Relaxed structures from a DFT study of the reaction Si-O + H2O → Si-OH + H-O of one molecule with one Si-O bond in organosilicate glass (SiCOH) with CH2 as a quarter of its bridges (modelled as Si32C16O48H32)

They can include metastable forms, forms that only their symmetry keeps from distorting, and reference structures, such as a clean host or a free molecule. Many lattices were held, and may come from another functional. Learned potentials proposed many of the starting structures, and made any amorphous part.

A cell of the film with the gas or its products, at a minimum along the reaction's path (16 C, 34 H, 49 O and 32 Si atoms), relaxed in r2SCAN+rVV10:
131
Lattice="12.08 0.0068 0.0927 0.0092 11.5785 -0.2185 0.0942 -0.2168 11.8765" pbc="T T T"
O 8.846 7.148 0.045
O 8.522 0.646 0.185
H 10.289 3.966 0.345
O 2.383 2.075 0.385
H 1.305 9.58 0.398
C 6.648 5.472 0.457
Si 8.499 5.652 0.661
H 3.894 6.726 0.735
O 11.231 8.053 0.7
Si 3.262 0.862 1.016
Si 1.516 3.311 0.986
O 4.735 1.382 1.376
C 1.484 9.352 1.446
H 2.514 8.988 1.532
Si 8.265 1.045 1.75
Si 11.403 1.483 1.67
O 7.154 2.249 1.726
C 4.023 6.491 1.802
O 1.09 6.569 1.827
Si 0.281 8 1.8
O 0.311 2.734 1.898
O 2.419 4.247 1.902
H 6.842 10.693 1.895
Si 5.557 5.423 1.966
O 12.006 0.09 2.244
O 5.181 3.861 2.304
H 4.255 7.446 2.292
O 2.562 0.316 2.374
Si 5.656 2.318 2.365
Si 2.424 5.787 2.385
C 9.113 5.791 2.436
H 9.688 6.725 2.436
Si 1.294 10.906 2.395
C 9.794 1.784 2.477
H 9.619 2.866 2.509
C 7.593 11.201 2.522
H 9.839 5.005 2.681
H 8.384 10.462 2.711
O 6.371 6.032 3.261
H 10.697 8.952 3.45
H 9.896 1.461 3.523
C 11.584 8.311 3.561
Si 7.891 5.869 3.827
O 2.308 5.656 4.005
H 11.255 7.37 4.022
O 1.17 10.594 3.99
C 5.663 1.616 4.077
H 4.821 10.204 4.148
Si 6.744 0.1 4.345
H 4.636 1.393 4.397
O 8.023 4.425 4.619
O 2.106 8.214 4.582
Si 0.735 9.139 4.599
H 6.248 9.303 4.607
H 6.02 2.412 4.746
H 7.946 8.199 4.674
C 5.724 10.252 4.78
C 8.184 7.214 5.092
Si 2.2 6.707 5.2
H 9.27 7.234 5.287
O 7.962 0.401 5.441
O 0.851 6.49 6.083
H 0.537 1.876 6.233
Si 8.321 4.149 6.183
O 3.472 6.529 6.166
C 0.146 9.263 6.345
H 0.793 3.613 6.436
O 9.933 4.042 6.431
H 11.207 9.676 6.466
Si 5.069 10.261 6.499
O 7.655 2.736 6.623
Si 8.345 1.269 6.745
Si 7.462 6.923 6.791
O 4.044 9.022 6.758
O 9.95 1.486 6.923
C 0.41 2.712 6.933
O 5.867 7.169 6.927
H 0.8 9.957 6.892
O 4.256 0.077 6.973
O 7.667 5.323 7.062
Si 0.242 7.588 7.137
Si 4.322 7.475 7.151
Si 10.684 2.903 7.34
O 10.881 7.012 7.629
H 8.516 8.93 7.701
O 6.188 10.157 7.707
O 7.852 0.57 8.1
C 8.284 7.936 8.101
O 2.877 1.852 8.256
O 1.253 7.69 8.399
Si 3.851 0.589 8.47
Si 1.387 2.451 8.478
O 3.845 7.215 8.695
Si 6.777 11.296 8.726
Si 9.756 7.125 8.795
O 10.353 3.244 8.916
H 7.551 8.071 8.907
H 10.587 10.415 9.007
O 3.025 10.953 8.954
O 1.655 3.919 9.12
H 9.937 0.47 9.2
H 5.776 1.892 9.295
O 9.286 5.647 9.268
C 5.4 0.873 9.459
O 0.564 1.465 9.479
Si 2.425 7.461 9.473
C 10.363 11.28 9.645
O 7.599 10.551 9.937
Si 10.2 4.502 9.958
O 10.471 7.922 10.031
O 11.65 5.253 10.107
H 5.301 8.068 10.056
Si 1.103 4.856 10.306
O 2.04 6.185 10.404
O 2.605 8.787 10.383
Si 2.494 10.405 10.372
H 5.181 0.783 10.528
Si 11.908 0.412 10.559
H 6.408 9.004 10.605
O 0.937 10.815 10.579
O 5.872 8.226 10.823
Si 8.992 10.82 10.808
H 8.86 3.193 11.542
C 9.524 4.065 11.614
Si 10.051 8.043 11.598
O 3.408 11.04 11.56
O 1.071 3.998 11.657
H 6.521 4.37 11.723
H 6.455 6.134 11.735
O 9.378 9.523 11.728
O 11.486 1.179 11.923

A cell of the film with the gas or its products, at a minimum along the reaction's path (16 C, 34 H, 49 O and 32 Si atoms), relaxed in r2SCAN+rVV10:
131
Lattice="12.08 0.0068 0.0927 0.0092 11.5785 -0.2185 0.0942 -0.2168 11.8765" pbc="T T T"
O 8.827 7.135 -0.004
H 4.891 9.855 -0.024
O 8.54 0.622 0.166
O 5.669 9.305 0.162
H 10.244 3.928 0.326
O 2.397 2.03 0.357
C 6.623 5.481 0.435
H 1.339 9.502 0.37
Si 8.48 5.644 0.628
H 3.875 6.694 0.731
O 11.22 8.01 0.68
Si 3.269 0.821 1
Si 1.529 3.268 0.961
O 4.741 1.334 1.364
C 1.482 9.297 1.429
Si 11.407 1.453 1.643
H 2.507 8.927 1.557
Si 8.276 1.016 1.732
O 7.159 2.216 1.696
O 1.073 6.517 1.799
C 4.005 6.459 1.799
Si 0.27 7.951 1.779
O 0.331 2.688 1.879
O 2.427 4.206 1.88
H 6.893 10.63 1.888
Si 5.542 5.396 1.952
O 11.999 0.047 2.198
O 2.554 0.266 2.344
Si 5.665 2.285 2.341
O 5.182 3.824 2.26
H 4.244 7.414 2.285
Si 2.409 5.745 2.37
C 9.097 5.79 2.399
H 9.654 6.735 2.401
Si 1.281 10.861 2.361
C 9.804 1.769 2.451
H 9.632 2.852 2.468
C 7.622 11.175 2.514
H 9.838 5.016 2.638
H 8.432 10.462 2.726
O 6.359 5.986 3.251
H 10.682 8.896 3.431
H 9.908 1.46 3.501
C 11.574 8.263 3.542
Si 7.887 5.847 3.803
O 2.271 5.614 3.988
H 11.255 7.32 4.005
O 1.149 10.557 3.955
C 5.681 1.597 4.058
H 4.815 10.201 4.119
Si 6.756 0.073 4.325
H 4.656 1.383 4.391
O 2.097 8.18 4.546
O 8.049 4.406 4.593
H 7.921 8.179 4.645
Si 0.725 9.102 4.572
H 6.23 9.278 4.565
H 6.052 2.395 4.715
C 5.719 10.232 4.751
C 8.175 7.198 5.062
Si 2.208 6.679 5.176
H 9.263 7.231 5.247
O 7.962 0.371 5.438
O 0.884 6.469 6.097
O 3.514 6.512 6.093
H 0.543 1.839 6.217
Si 8.339 4.13 6.159
C 0.153 9.237 6.322
H 0.803 3.577 6.407
O 9.95 4.019 6.412
H 11.216 9.655 6.451
Si 5.077 10.236 6.476
O 7.669 2.718 6.597
Si 8.352 1.248 6.731
Si 7.468 6.903 6.766
O 4.056 8.996 6.752
O 9.958 1.462 6.905
C 0.421 2.68 6.911
O 5.877 7.141 6.918
H 0.816 9.934 6.853
O 4.259 0.05 6.955
O 7.686 5.305 7.036
Si 4.329 7.442 7.127
Si 0.251 7.571 7.131
Si 10.695 2.878 7.321
O 10.883 6.991 7.599
H 8.544 8.906 7.658
O 6.213 10.144 7.667
O 7.863 0.564 8.096
C 8.293 7.923 8.073
O 2.895 1.842 8.238
Si 3.86 0.571 8.449
O 1.226 7.691 8.417
Si 1.399 2.431 8.455
O 3.809 7.139 8.639
Si 6.791 11.268 8.706
Si 9.762 7.104 8.768
O 10.365 3.221 8.898
H 7.555 8.093 8.867
O 3.021 10.946 8.937
H 10.607 10.382 8.991
O 1.646 3.904 9.093
H 9.959 0.437 9.166
O 9.292 5.625 9.24
H 5.79 1.861 9.272
C 5.409 0.844 9.439
O 0.586 1.436 9.456
Si 2.431 7.428 9.453
C 10.381 11.253 9.62
Si 10.198 4.478 9.939
O 7.614 10.529 9.918
O 10.479 7.898 10.005
O 11.645 5.226 10.112
Si 1.103 4.831 10.292
Si 2.496 10.374 10.344
O 2.034 6.163 10.397
O 2.638 8.761 10.357
Si 11.921 0.391 10.537
H 5.191 0.764 10.51
O 0.949 10.794 10.577
Si 9.007 10.801 10.784
H 6.417 9.363 11.378
H 8.816 3.184 11.501
O 3.435 10.983 11.545
O 1.085 3.952 11.631
C 9.493 4.045 11.585
Si 10.052 8.019 11.568
H 6.483 4.403 11.672
H 6.42 6.162 11.748
O 9.391 9.502 11.703
O 11.492 1.164 11.894

A cell of the film with the gas or its products, at a minimum along the reaction's path (16 C, 34 H, 49 O and 32 Si atoms), relaxed in r2SCAN+rVV10:
131
Lattice="12.08 0.0068 0.0927 0.0092 11.5785 -0.2185 0.0942 -0.2168 11.8765" pbc="T T T"
H 6.559 6.516 -0.009
O 11.4 1.404 0.094
O 2.42 1.999 0.312
O 9.088 7.179 0.34
H 1.686 9.278 0.312
O 10.143 9.676 0.255
O 8.733 0.367 0.394
H 10.477 4.07 0.47
C 6.803 5.575 0.505
O 11.661 7.559 0.542
Si 8.643 5.669 0.838
H 3.853 6.518 0.781
Si 3.396 0.824 0.859
Si 1.611 3.24 0.988
O 4.854 1.403 1.202
C 1.715 9.148 1.391
H 2.735 8.816 1.633
Si 11.532 1.388 1.713
O 7.322 2.069 1.782
C 4.093 6.349 1.842
Si 0.52 7.781 1.763
Si 8.426 0.862 1.912
O 0.413 2.67 1.913
O 2.603 4.043 1.947
Si 5.681 5.398 1.974
O 1.254 6.346 1.992
H 7.051 10.492 2.019
O 0.158 -0.011 2.07
O 2.785 0.126 2.188
O 5.428 3.804 2.249
Si 5.783 2.228 2.291
H 4.287 7.332 2.287
Si 1.498 10.746 2.272
Si 2.577 5.559 2.508
C 9.967 1.588 2.648
C 9.133 5.589 2.651
C 7.701 11.065 2.701
H 9.783 2.661 2.779
H 9.879 6.385 2.763
H 9.675 4.657 2.854
H 8.487 10.368 3.023
H 10.888 8.983 3.179
O 6.393 6.082 3.287
C 11.687 8.262 3.409
H 10.131 1.181 3.655
H 11.23 7.392 3.898
H 4.757 10.072 3.855
O 1.406 10.421 3.872
C 5.6 1.5 3.983
Si 7.844 5.785 3.967
O 2.426 5.385 4.121
H 4.545 1.277 4.189
Si 6.644 -0.014 4.381
O 2.136 7.972 4.513
Si 0.846 9.009 4.491
H 6.107 9.182 4.557
C 5.543 10.122 4.626
H 5.885 2.297 4.684
O 7.695 4.344 4.765
H 8.048 8.096 4.827
Si 2.216 6.513 5.238
C 8.206 7.092 5.244
H 9.283 7.029 5.475
O 7.692 0.306 5.637
H 0.275 2.552 6.13
O 0.828 6.37 6.091
O 3.476 6.39 6.231
C 0.181 9.167 6.212
Si 7.916 4.099 6.347
H 11.246 9.591 6.271
Si 4.712 10.218 6.254
O 3.727 -0.055 6.514
O 9.513 4.082 6.633
O 3.783 8.947 6.673
O 7.319 2.651 6.773
H 0.185 4.167 6.828
H 0.809 9.871 6.776
Si 8.083 1.208 6.914
Si 7.36 6.904 6.897
O 5.82 7.407 6.864
O 9.679 1.498 7.032
C 12.083 3.112 7.129
Si 0.218 7.529 7.092
Si 4.254 7.468 7.14
O 7.25 5.29 7.205
Si 10.318 2.948 7.482
O 5.792 10.42 7.47
O 2.254 1.721 7.644
O 10.845 7.022 7.659
Si 3.391 0.648 7.942
H 8.375 8.885 7.853
H 5.245 2.197 7.961
C 8.214 7.863 8.222
O 7.634 0.516 8.314
O 1.232 7.668 8.347
Si 1.099 2.551 8.39
C 4.906 1.4 8.632
Si 6.135 0.041 8.735
O 3.833 7.19 8.685
O 2.89 11.048 8.742
Si 9.746 7.11 8.87
O 10.03 3.158 9.081
H 7.525 7.95 9.07
H 10.648 10.348 9.077
O 1.787 3.812 9.176
O 9.292 5.637 9.385
Si 2.409 7.464 9.423
H 9.755 0.292 9.464
O 0.385 1.561 9.467
H 4.729 1.847 9.617
C 10.396 11.15 9.781
O 11.698 5.046 10.026
O 6.14 11.028 10.038
Si 10.168 4.453 10.068
O 10.511 7.856 10.104
O 2.595 8.861 10.238
Si 2.51 10.481 10.199
Si 1.168 4.798 10.31
O 2.015 6.194 10.366
H 7.29 10.015 10.481
Si 11.888 0.446 10.584
O 1.021 10.946 10.596
H 5.318 11.085 10.56
O 8.122 9.545 10.712
Si 9.364 10.475 11.171
O 3.597 11.09 11.289
O 1.197 4.027 11.72
H 6.685 4.553 11.667
Si 10.404 7.892 11.727
H 9.025 3.196 11.816
C 9.654 4.097 11.791

A cell of the film after the reaction (16 C, 34 H, 49 O and 32 Si atoms), relaxed in r2SCAN+rVV10:
131
Lattice="12.08 0.0068 0.0927 0.0092 11.5785 -0.2185 0.0942 -0.2168 11.8765" pbc="T T T"
H 6.538 6.431 -0.056
O 11.415 1.405 0.109
O 2.41 1.995 0.322
O 9.024 7.183 0.307
H 1.329 9.415 0.276
O 10.15 9.661 0.259
O 8.749 0.365 0.407
H 10.506 4.108 0.472
C 6.796 5.521 0.504
O 11.589 7.489 0.576
Si 8.633 5.663 0.83
H 3.866 6.517 0.785
Si 3.386 0.819 0.868
Si 1.611 3.247 0.988
O 4.839 1.4 1.222
H 2.644 8.87 1.302
C 1.595 9.19 1.309
Si 11.524 1.416 1.731
O 7.305 2.062 1.775
C 4.105 6.355 1.848
Si 0.485 7.774 1.76
Si 8.426 0.873 1.917
O 0.412 2.695 1.923
O 2.609 4.058 1.933
Si 5.681 5.387 1.983
O 1.272 6.369 1.985
H 7.079 10.486 2.026
O 0.134 0.022 2.125
O 2.77 0.109 2.187
Si 5.774 2.223 2.306
O 5.415 3.798 2.278
H 4.297 7.341 2.288
Si 1.471 10.749 2.277
Si 2.585 5.57 2.506
C 9.95 1.639 2.643
C 9.142 5.627 2.641
H 9.752 2.714 2.728
H 9.828 6.479 2.731
C 7.718 11.068 2.71
H 9.755 4.743 2.855
H 8.514 10.384 3.035
H 10.879 8.963 3.214
O 6.403 6.075 3.289
C 11.685 8.245 3.426
H 10.11 1.275 3.668
H 11.24 7.371 3.918
H 4.768 10.065 3.86
O 1.415 10.402 3.87
C 5.607 1.49 3.998
Si 7.857 5.786 3.965
O 2.424 5.381 4.117
H 4.554 1.265 4.211
Si 6.655 -0.022 4.388
O 2.146 7.963 4.516
Si 0.854 8.995 4.495
H 6.115 9.173 4.562
C 5.554 10.114 4.63
H 5.895 2.288 4.697
O 7.724 4.34 4.756
H 8.055 8.094 4.831
Si 2.22 6.504 5.241
C 8.213 7.09 5.246
H 9.289 7.027 5.478
O 7.704 0.294 5.643
H 0.288 2.55 6.136
O 0.834 6.364 6.097
O 3.479 6.378 6.234
C 0.194 9.163 6.217
Si 7.933 4.093 6.34
H 11.261 9.591 6.276
Si 4.721 10.209 6.258
O 3.734 -0.065 6.517
O 9.529 4.075 6.635
O 3.792 8.937 6.674
O 7.334 2.644 6.763
H 0.191 4.165 6.835
H 0.827 9.864 6.778
Si 8.095 1.202 6.915
Si 7.365 6.895 6.897
O 5.824 7.392 6.865
O 9.691 1.49 7.034
C 12.094 3.108 7.135
Si 0.226 7.526 7.097
Si 4.259 7.457 7.142
O 7.261 5.28 7.198
Si 10.329 2.94 7.486
O 5.8 10.414 7.475
O 2.259 1.709 7.65
O 10.85 7.024 7.66
Si 3.4 0.639 7.945
H 8.371 8.877 7.86
H 5.252 2.191 7.952
C 8.215 7.854 8.226
O 7.643 0.514 8.316
Si 1.112 2.55 8.396
O 1.238 7.665 8.353
C 4.915 1.397 8.627
Si 6.144 0.04 8.736
O 3.838 7.185 8.688
O 2.906 11.039 8.748
Si 9.749 7.103 8.869
O 10.036 3.148 9.085
H 7.526 7.935 9.075
H 10.658 10.358 9.086
O 1.805 3.812 9.175
O 9.299 5.627 9.377
Si 2.416 7.463 9.428
H 9.761 0.298 9.483
O 0.395 1.572 9.481
H 4.739 1.848 9.611
C 10.407 11.156 9.794
O 11.708 5.04 10.008
O 6.151 11.033 10.041
Si 10.178 4.449 10.064
O 10.511 7.845 10.108
O 2.604 8.856 10.248
Si 2.52 10.475 10.205
Si 1.176 4.796 10.305
O 2.019 6.194 10.372
H 7.303 10.021 10.483
Si 11.898 0.453 10.594
O 1.03 10.948 10.592
H 5.328 11.087 10.563
O 8.134 9.55 10.714
Si 9.377 10.475 11.181
O 3.6 11.089 11.296
O 1.193 4.025 11.714
H 6.692 4.459 11.709
Si 10.37 7.873 11.729
H 9.069 3.189 11.831
C 9.676 4.105 11.794

A cell of the film with the gas or its products, at a minimum along the reaction's path (16 C, 34 H, 49 O and 32 Si atoms), relaxed in r2SCAN+rVV10:
131
Lattice="12.08 0.0068 0.0927 0.0092 11.5785 -0.2185 0.0942 -0.2168 11.8765" pbc="T T T"
O 8.756 7.161 -0.005
O 8.469 0.643 0.164
H 10.154 3.926 0.317
O 2.322 2.062 0.359
C 6.553 5.509 0.44
H 1.255 9.544 0.371
Si 8.41 5.666 0.622
H 3.794 6.72 0.744
O 11.151 8.025 0.685
Si 3.198 0.848 0.992
Si 1.45 3.291 0.966
O 4.668 1.368 1.363
C 1.411 9.328 1.426
H 2.437 8.958 1.537
Si 8.203 1.042 1.725
Si 11.339 1.468 1.651
O 7.089 2.245 1.704
O 1.006 6.547 1.81
C 3.936 6.482 1.81
Si 0.203 7.981 1.782
O 0.256 2.71 1.888
O 2.354 4.232 1.878
H 6.782 10.691 1.87
Si 5.476 5.418 1.956
O 11.931 0.068 2.222
O 2.489 0.298 2.344
Si 5.593 2.309 2.343
O 5.115 3.853 2.279
H 4.161 7.433 2.312
Si 2.336 5.766 2.376
C 9.034 5.817 2.393
H 9.596 6.758 2.388
Si 1.222 10.889 2.367
C 9.731 1.781 2.456
H 9.561 2.864 2.485
C 7.53 11.199 2.501
H 9.772 5.04 2.634
H 8.323 10.461 2.691
O 6.295 6.024 3.25
H 10.624 8.938 3.437
H 9.831 1.461 3.502
C 11.511 8.297 3.546
Si 7.825 5.879 3.795
O 2.202 5.628 3.994
H 11.184 7.357 4.01
O 1.104 10.579 3.962
C 5.599 1.613 4.058
H 4.74 10.216 4.127
Si 6.678 0.095 4.324
H 4.573 1.391 4.378
O 2.037 8.195 4.547
O 7.989 4.437 4.582
Si 0.67 9.128 4.575
H 6.163 9.296 4.566
H 5.958 2.408 4.727
H 7.865 8.207 4.664
C 5.648 10.248 4.753
C 8.112 7.219 5.068
Si 2.14 6.695 5.179
H 9.199 7.247 5.261
O 7.896 0.394 5.419
Si 8.287 4.145 6.14
O 0.817 6.49 6.101
O 3.448 6.526 6.095
H 0.491 1.869 6.222
C 0.103 9.263 6.327
H 0.741 3.605 6.426
O 9.894 4.044 6.403
H 11.171 9.692 6.461
Si 5.017 10.255 6.483
O 7.609 2.741 6.575
Si 8.286 1.267 6.718
Si 7.403 6.923 6.77
O 4.003 9.006 6.763
O 9.893 1.484 6.886
C 0.359 2.704 6.923
O 5.807 7.121 6.942
H 0.775 9.951 6.858
O 4.193 0.064 6.956
O 7.615 5.311 7.033
Si 4.261 7.452 7.133
Si 0.187 7.596 7.133
Si 10.631 2.894 7.317
O 10.815 7.022 7.596
H 8.475 8.923 7.655
O 6.161 10.162 7.66
O 7.792 0.589 8.079
C 8.225 7.942 8.075
O 2.831 1.854 8.239
H 6.404 4.589 8.441
O 1.161 7.707 8.42
Si 3.802 0.585 8.457
Si 1.341 2.445 8.467
O 3.737 7.125 8.643
Si 6.728 11.293 8.706
Si 9.697 7.127 8.769
O 10.284 3.236 8.89
H 7.491 8.118 8.87
O 2.952 10.955 8.929
H 4.967 4.712 8.982
H 10.539 10.408 8.989
O 1.599 3.917 9.11
O 5.799 4.24 9.118
H 9.893 0.465 9.173
O 9.223 5.645 9.228
H 5.7 1.885 9.306
C 5.345 0.852 9.447
O 0.522 1.458 9.47
Si 2.36 7.443 9.46
C 10.318 11.277 9.622
Si 10.123 4.494 9.931
O 7.57 10.555 9.895
O 10.414 7.915 10.008
O 11.576 5.236 10.092
Si 1.03 4.845 10.296
Si 2.44 10.392 10.344
O 1.962 6.179 10.404
O 2.586 8.773 10.358
Si 11.86 0.4 10.541
H 5.124 0.739 10.514
O 0.881 10.794 10.563
Si 8.937 10.821 10.779
H 8.718 3.22 11.475
O 3.35 11.022 11.541
O 0.993 3.98 11.643
C 9.413 4.065 11.575
H 6.405 4.457 11.646
Si 9.985 8.044 11.57
O 9.337 9.53 11.707
H 6.359 6.193 11.755
O 11.436 1.169 11.905

A cell of the film with the gas or its products, at a minimum along the reaction's path (16 C, 34 H, 49 O and 32 Si atoms), relaxed in r2SCAN+rVV10:
131
Lattice="12.08 0.0068 0.0927 0.0092 11.5785 -0.2185 0.0942 -0.2168 11.8765" pbc="T T T"
O 0.718 4.118 -0.038
H 6.154 6.617 -0.027
O 11.32 1.357 0.188
O 8.471 0.545 0.282
Si 8.256 5.533 0.418
C 6.381 5.624 0.389
H 1.103 9.645 0.434
O 2.28 2.058 0.491
O 11.12 7.947 0.698
Si 3.197 0.856 1.087
Si 1.388 3.26 1.133
H 3.804 6.926 1.058
O 4.667 1.403 1.422
H 2.411 8.946 1.391
C 1.386 9.326 1.433
Si 8.18 0.978 1.827
Si 11.332 1.402 1.816
O 7.112 2.226 1.768
Si 0.205 7.956 1.79
O 1.029 6.536 1.871
O 2.326 4.227 1.991
Si 5.486 5.461 2.012
H 9.93 6.095 2.044
H 6.66 10.697 1.979
O 0.245 2.637 2.096
C 9.098 5.381 2.071
C 3.935 6.514 2.071
H 9.556 4.394 2.175
O 5.156 3.885 2.296
O 11.954 0.005 2.353
O 2.522 0.269 2.441
Si 5.609 2.337 2.392
Si 2.311 5.752 2.526
Si 1.267 10.841 2.454
C 9.716 1.617 2.64
C 7.431 11.182 2.599
H 4.147 7.377 2.719
H 8.188 10.411 2.806
H 9.546 2.671 2.877
O 6.514 5.999 3.176
H 9.819 1.117 3.615
Si 8.069 5.684 3.561
C 11.628 8.237 3.602
H 10.724 8.862 3.605
H 11.359 7.266 4.033
O 1.209 10.512 4.043
C 5.57 1.681 4.119
O 2.107 5.617 4.141
H 8.668 8.008 4.16
H 4.579 10.35 4.228
Si 6.584 0.125 4.409
H 4.53 1.501 4.426
O 8.112 4.283 4.435
H 6.004 9.352 4.501
Si 0.794 9.052 4.643
C 8.715 7.038 4.668
O 2.19 8.17 4.677
H 5.953 2.475 4.774
C 5.526 10.295 4.789
H 9.766 6.816 4.876
Si 2.362 6.68 5.325
O 7.781 0.41 5.532
O 3.845 6.437 5.909
O 6.277 7.489 5.856
Si 8.375 4.155 6.024
H 0.638 1.833 6.329
O 9.981 4.027 6.298
Si 7.799 7.052 6.253
C 0.201 9.214 6.378
H 0.834 3.573 6.53
O 1.232 6.532 6.476
H 11.267 9.638 6.506
O 7.658 2.824 6.606
Si 5.057 10.195 6.563
O 7.714 5.458 6.729
Si 4.93 7.291 6.747
Si 8.279 1.32 6.764
O 9.906 1.465 6.792
H 0.869 9.93 6.882
C 0.42 2.672 7.004
O 4.326 8.782 6.969
O 4.079 -0.102 7.09
Si 10.671 2.859 7.232
Si 0.312 7.61 7.29
H 8.789 8.993 7.396
O 10.952 6.906 7.567
O 6.307 10.275 7.619
C 8.424 8.009 7.721
H 6.216 5.855 7.899
O 5.496 6.487 8.075
O 7.83 0.754 8.199
O 2.796 1.802 8.415
H 7.563 8.204 8.372
Si 3.739 0.492 8.573
Si 1.308 2.438 8.622
Si 9.735 7.103 8.632
Si 6.781 11.354 8.742
O 10.228 3.197 8.768
O 3.222 6.825 8.8
O 0.916 7.904 8.758
O 9.16 5.638 9.04
H 4.088 6.45 9.027
H 10.584 10.389 9.105
O 2.915 10.867 9.067
H 9.907 0.439 9.287
O 1.49 3.906 9.317
H 5.617 1.862 9.359
C 5.321 0.814 9.505
O 0.468 1.452 9.604
Si 2.082 7.412 9.75
C 10.327 11.25 9.738
Si 9.934 4.423 9.795
O 7.584 10.57 9.925
O 10.34 7.853 9.955
O 11.347 5.086 10.255
Si 0.811 4.783 10.502
Si 2.419 10.343 10.502
H 5.138 0.691 10.578
O 2.556 8.725 10.588
Si 11.842 0.386 10.689
O 1.565 6.208 10.723
O 0.871 10.79 10.713
H 8.059 3.336 10.846
Si 8.932 10.759 10.855
C 8.93 3.893 11.217
Si 9.963 7.937 11.539
H 6.074 4.674 11.554
O 3.362 11.029 11.641
O 9.298 9.415 11.719
H 9.513 3.185 11.82
O 8.84 6.812 11.791

A cell of the film after the reaction (16 C, 34 H, 49 O and 32 Si atoms), relaxed in r2SCAN+rVV10:
131
Lattice="12.08 0.0068 0.0927 0.0092 11.5785 -0.2185 0.0942 -0.2168 11.8765" pbc="T T T"
H 6.122 6.745 -0.055
O 8.406 0.552 0.305
O 11.245 1.346 0.276
Si 8.193 5.563 0.337
C 6.34 5.727 0.296
O 2.164 1.994 0.49
H 0.992 9.715 0.518
H 3.807 6.918 0.819
O 11.047 8.015 0.803
Si 3.137 0.849 1.103
Si 1.303 3.238 1.086
O 4.602 1.446 1.38
H 2.342 9 1.401
C 1.319 9.376 1.497
Si 8.116 1.004 1.843
O 7.062 2.261 1.755
O 2.307 4.265 1.774
Si 11.286 1.427 1.903
Si 5.437 5.525 1.898
O 0.962 6.563 1.881
C 3.893 6.574 1.86
Si 0.157 7.995 1.867
C 8.977 5.288 2
H 9.924 5.844 2.008
H 6.556 10.755 1.977
O 0.199 2.681 2.136
H 9.246 4.232 2.074
O 5.112 3.946 2.188
Si 5.543 2.397 2.339
Si 2.317 5.771 2.35
O 11.942 0.067 2.5
O 2.519 0.282 2.494
H 4.067 7.468 2.475
Si 1.254 10.873 2.547
C 7.328 11.227 2.606
C 9.65 1.608 2.702
H 8.063 10.442 2.836
H 9.483 2.649 3
O 6.431 6.051 3.106
Si 7.977 5.682 3.493
H 9.729 1.054 3.649
C 11.654 8.246 3.722
H 10.755 8.873 3.781
O 2.296 5.53 3.962
C 5.474 1.768 4.079
H 11.41 7.268 4.15
H 8.673 7.99 4.056
O 1.256 10.503 4.133
H 4.443 10.451 4.248
Si 6.469 0.203 4.397
H 4.43 1.605 4.377
O 7.983 4.309 4.418
O 2.279 8.104 4.532
H 5.873 9.442 4.459
C 8.704 7.02 4.565
H 5.863 2.566 4.726
H 9.757 6.753 4.697
Si 0.906 9.01 4.702
C 5.405 10.38 4.781
Si 2.493 6.6 5.133
O 7.656 0.485 5.529
O 3.984 6.461 5.744
O 6.395 7.646 5.922
Si 8.312 4.198 5.996
O 9.927 4.037 6.217
O 1.335 6.34 6.231
Si 7.911 7.102 6.219
H 0.567 1.779 6.355
H 0.794 3.521 6.497
C 0.566 9.081 6.522
O 7.587 2.892 6.626
Si 4.973 7.368 6.637
Si 4.975 10.243 6.56
O 7.715 5.529 6.714
Si 8.179 1.373 6.764
O 9.809 1.487 6.77
H 11.674 9.551 6.826
O 4.258 8.797 6.9
H 1.341 9.736 6.947
C 0.349 2.646 6.994
O 3.976 -0.086 7.128
Si 10.601 2.875 7.178
H 9.152 9.007 7.161
Si 0.709 7.404 7.302
C 8.739 8.08 7.583
O 6.224 10.294 7.622
O 11.324 6.843 7.779
H 6.026 5.905 7.958
O 5.332 6.581 8.032
O 7.726 0.797 8.195
H 7.924 8.4 8.252
O 2.694 1.798 8.469
O 1.763 7.403 8.522
Si 3.644 0.492 8.62
Si 1.212 2.461 8.638
Si 9.966 7.154 8.621
O 10.151 3.252 8.699
Si 6.7 11.377 8.746
O 9.211 5.753 8.961
H 10.508 10.505 9.082
O 2.837 10.847 9.106
H 9.818 0.547 9.344
O 1.395 3.957 9.277
H 5.516 1.868 9.409
H 4.468 6.648 9.378
C 5.233 0.814 9.537
O 0.361 1.529 9.662
Si 9.852 4.47 9.73
C 10.246 11.33 9.757
O 7.52 10.597 9.92
Si 2.36 7.251 10.012
O 10.463 7.908 9.993
O 3.847 6.669 10.138
O 11.245 5.081 10.285
Si 0.705 4.769 10.508
Si 2.312 10.347 10.542
H 5.065 0.668 10.61
Si 11.757 0.443 10.741
H 7.885 3.444 10.694
O 2.336 8.742 10.652
O 0.781 10.843 10.738
O 1.424 6.185 10.813
Si 8.864 10.786 10.858
C 8.783 3.931 11.092
H 5.993 4.838 11.427
Si 9.968 7.971 11.554
H 9.325 3.166 11.665
O 8.866 6.817 11.739
O 9.245 9.428 11.689
O 3.286 11.003 11.676
O 0.66 3.795 11.778
